Relaxed surfaces of CsScTe2 (R-3m)

Miller indices refer to the conventional cell with roughly a = 4.3 Å, c = 27.0 Å. A slab's termination, or an adsorbate's site, needn't be the most stable one. Unless it was free, the lattice is the bulk crystal's, which may come from another functional.

A (10-14) slab (5 Cs, 5 Sc and 10 Te atoms), relaxed in r2SCAN+rVV10:
20
Lattice="4.3158 0 0 0 10.1025 0 0 0 29.9737" pbc="T T F"
Cs 2.158 4.471 8.087
Te 0 7.668 8.144
Te 0 1.433 8.755
Sc 2.158 9.493 8.807
Te 2.158 9.472 11.605
Sc 0 1.419 11.728
Cs 0 6.388 11.679
Te 2.158 3.389 11.981
Te 0 1.216 14.69
Sc 2.158 3.208 14.987
Cs 2.158 8.259 14.987
Te 0 5.199 15.283
Te 2.158 3.026 17.993
Sc 0 4.996 18.246
Cs 0 0.027 18.295
Te 2.158 7.045 18.368
Te 0 4.982 21.219
Sc 2.158 7.025 21.167
Te 0 8.849 21.83
Cs 2.158 1.944 21.887

A (10-17) slab (12 Cs, 12 Sc and 24 Te atoms), relaxed in r2SCAN+rVV10:
48
Lattice="8.6316 0 0 -2.1579 12.3807 0 0 0 32.2976" pbc="T T F"
Cs 6.474 11.875 8.043
Te 0.038 9.389 9.302
Te 4.278 9.391 9.304
Te -0.008 5.504 9.694
Te 4.325 5.531 9.699
Sc 2.154 7.444 9.882
Sc 6.478 7.48 9.882
Cs 2.204 2.609 10.705
Cs 6.427 2.599 10.7
Te 2.157 12.159 11.888
Te 6.475 12.178 11.85
Sc 4.305 10.192 12.147
Sc 0.011 10.193 12.151
Te 2.157 8.172 12.585
Te 6.475 8.187 12.585
Cs -0.004 5.231 13.482
Cs 4.32 5.243 13.492
Te 2.16 2.405 14.564
Te 6.472 2.405 14.559
Sc -0.002 0.41 14.81
Sc 4.318 0.394 14.801
Te -0.009 10.782 15.053
Te 4.325 10.779 15.052
Cs 6.477 7.89 16.147
Cs 2.155 7.906 16.151
Te 0.009 5.015 17.244
Te 4.307 5.017 17.245
Sc 2.16 3.006 17.487
Sc 6.472 3.022 17.497
Te -0.002 1.011 17.733
Te 4.318 1.011 17.738
Cs 0.004 10.566 18.815
Cs 4.311 10.554 18.806
Te 2.157 7.609 19.713
Te 6.475 7.625 19.712
Sc -0.011 5.604 20.147
Sc 4.327 5.604 20.15
Te 2.157 3.619 20.447
Te 6.475 3.638 20.41
Cs -0.046 0.807 21.593
Cs 4.362 0.817 21.598
Sc 2.154 8.317 22.416
Sc 6.477 8.353 22.415
Te 0.008 10.292 22.603
Te 4.307 10.266 22.599
Te -0.038 6.408 22.995
Te 4.354 6.406 22.993
Cs 2.157 3.921 24.255

A (10-11) slab (8 Cs, 8 Sc and 16 Te atoms), relaxed in r2SCAN+rVV10 with the first 14 atoms held:
32
Lattice="8.6316 0 0 -2.1579 8.8757 0 0 0 31.1824" pbc="T T F"
Te 0 3.466 12.732
Te 4.316 3.466 12.732
Sc 2.158 5.225 13.741
Sc 6.474 5.225 13.741
Te 0 6.984 14.75
Te 4.316 6.984 14.75
Cs 0 1.049 15.591
Cs 4.316 1.049 15.591
Te 2.158 3.99 16.433
Te 6.474 3.99 16.433
Sc 0 5.749 17.441
Sc 4.316 5.749 17.441
Te 2.158 7.509 18.45
Te 6.474 7.509 18.45
Cs -0.016 0.41 7.742
Te 2.146 3.205 8.866
Te 6.467 3.225 8.857
Sc -0.002 4.597 10.175
Sc 4.298 4.589 10.172
Te 6.46 6.514 10.936
Te 2.155 6.454 11.008
Cs 2.208 0.545 11.626
Cs 6.414 0.558 11.613
Cs 6.533 1.541 19.57
Cs 2.108 1.554 19.557
Te 0.003 4.52 20.174
Te 4.33 4.46 20.247
Sc 2.16 6.377 21.008
Sc 6.491 6.385 21.01
Te 4.323 7.749 22.325
Te 0.012 7.769 22.317
Cs 4.332 1.688 23.44

A (21-34) slab (8 Cs, 8 Sc and 16 Te atoms), relaxed in r2SCAN+rVV10:
32
Lattice="9.1342 0 0 2.0392 11.235 0 0 0 26.2993" pbc="T T F"
Cs 10.027 10.497 7.767
Te 3.582 7.489 8.021
Te 5.598 2.492 8.331
Sc 4.735 5.074 8.895
Cs 9.149 3.42 9.247
Te 2.246 0.255 9.459
Sc 5.295 8.879 9.935
Te 6.887 6.354 10.025
Sc 4.47 1.629 10.932
Cs 10.252 7.419 10.865
Te 7.737 10.197 10.997
Te 3.263 4.356 11.15
Cs 0.037 0.086 12.361
Te 4.298 8.262 12.506
Te 6.736 2.894 12.562
Sc 5.598 5.544 12.614
Te 3.418 1.065 13.737
Sc 6.595 9.65 13.685
Te 7.895 6.933 13.794
Cs 0.983 3.874 13.938
Te 8.93 10.838 15.15
Te 4.456 4.997 15.303
Sc 5.684 2.331 15.368
Cs 1.941 7.775 15.434
Te 5.306 8.841 16.274
Sc 6.898 6.316 16.365
Te 7.908 3.704 16.84
Cs 1.004 0.539 17.052
Sc 7.458 10.12 17.404
Te 4.556 1.468 17.968
Te 8.611 7.706 18.278
Cs 2.166 4.697 18.533

A (0001) slab (4 Cs, 4 Sc and 8 Te atoms), relaxed in r2SCAN+rVV10:
16
Lattice="4.3158 0 0 0 7.4752 0 0 0 33.9556" pbc="T T F"
Cs 0 7.439 8.563
Te 0 2.544 10.95
Te 2.158 6.179 11.014
Sc 2.158 1.273 12.552
Sc 0 4.958 12.621
Te 0 0.01 14.163
Te 2.158 3.726 14.208
Cs 0 2.466 16.999
Cs 2.158 6.255 16.957
Te 0 4.995 19.748
Te 2.158 1.236 19.793
Sc 2.158 3.763 21.334
Sc 0 7.448 21.404
Te 0 2.542 22.942
Te 2.158 6.177 23.006
Cs 2.158 1.282 25.393

A (1 0 -1 10) slab (7 Cs, 7 Sc and 14 Te atoms), relaxed in r2SCAN+rVV10:
28
Lattice="4.3158 0 0 0 15.2461 0 0 0 30.4848" pbc="T T F"
Cs 0 6.894 7.502
Te 0 3.401 8.256
Sc 2.158 1.58 9.128
Te 0 14.871 9.258
Te 2.158 6.578 10.368
Cs 2.158 12.032 10.698
Sc 0 4.633 10.992
Te 2.158 2.718 11.686
Te 0 9.565 12.493
Cs 0 15.182 13.038
Sc 2.158 7.691 13.152
Te 0 5.722 13.712
Te 2.158 12.589 14.582
Cs 2.158 3.054 15.242
Sc 0 10.677 15.242
Te 2.158 8.765 15.902
Te 0 0.386 16.773
Sc 2.158 13.663 17.333
Cs 0 6.172 17.447
Te 0 11.79 17.991
Te 2.158 3.391 18.799
Sc 0 1.476 19.493
Cs 2.158 9.322 19.787
Te 2.158 14.776 20.117
Te 0 6.483 21.227
Sc 2.158 4.528 21.357
Te 0 2.707 22.229
Cs 0 14.461 22.983

A (11-26) slab (7 Cs, 7 Sc and 14 Te atoms), relaxed in r2SCAN+rVV10:
28
Lattice="7.4752 0 0 2.4917 9.7904 0 0 0 29.4122" pbc="T T F"
Te 5.156 9.057 8.167
Cs 6.135 5.502 8.397
Sc 7.49 9.763 9.446
Te 7.148 1.732 9.459
Te 8.813 7.433 10.171
Cs 2.558 3.962 10.489
Sc 3.743 9.091 10.711
Te 3.669 0.633 11.785
Te 4.967 6.63 11.982
Cs 6.24 3.186 12.771
Sc 7.477 7.967 12.853
Te 2.492 9.453 13.446
Te 8.759 5.62 13.958
Cs 2.492 2.18 14.706
Sc 3.738 7.076 14.706
Te 6.191 8.531 15.454
Te 4.984 4.698 15.966
Cs 6.219 1.175 16.641
Sc 7.473 6.184 16.559
Te 2.509 7.521 17.43
Te 1.314 3.728 17.628
Sc 3.732 5.061 18.702
Cs 2.425 0.398 18.923
Te 6.137 6.718 19.241
Te 5.311 2.629 19.954
Sc 7.461 4.389 19.967
Cs 8.816 8.649 21.015
Te 2.319 5.095 21.245

A (12-32) slab (8 Cs, 8 Sc and 16 Te atoms), relaxed in r2SCAN+rVV10 with the first 10 atoms held:
32
Lattice="10.1025 0 0 -4.5714 9.9895 0 0 0 27.4899" pbc="T T F"
Te -1.526 8.304 12.277
Te 2.486 8.879 12.404
Cs 1.844 1.776 13.043
Sc 6.895 1.776 13.043
Te 6.732 4.663 13.681
Te 0.643 5.238 13.809
Sc 0.48 8.125 14.447
Cs 5.531 8.125 14.447
Te 4.889 1.022 15.086
Te 8.901 1.597 15.213
Cs 3.126 3.891 7.906
Te 6.469 0.184 7.993
Te 6.616 5.325 9.23
Sc 6.831 2.57 9.386
Cs 5.256 8.935 9.525
Te 0.64 6.273 9.561
Sc 0.614 8.985 10.338
Te 4.711 1.897 11.042
Te -1.079 2.457 11.058
Sc -1.333 5.447 11.538
Cs 3.688 5.464 11.655
Cs 3.687 4.437 15.835
Sc -1.395 4.454 15.952
Te -1.649 7.444 16.431
Te 2.664 8.004 16.448
Sc 6.761 0.916 17.152
Te 6.734 3.628 17.929
Cs 2.119 0.966 17.965
Sc 0.544 7.331 18.104
Te 0.759 4.576 18.26
Te 0.906 9.717 19.497
Cs 4.249 6.01 19.584
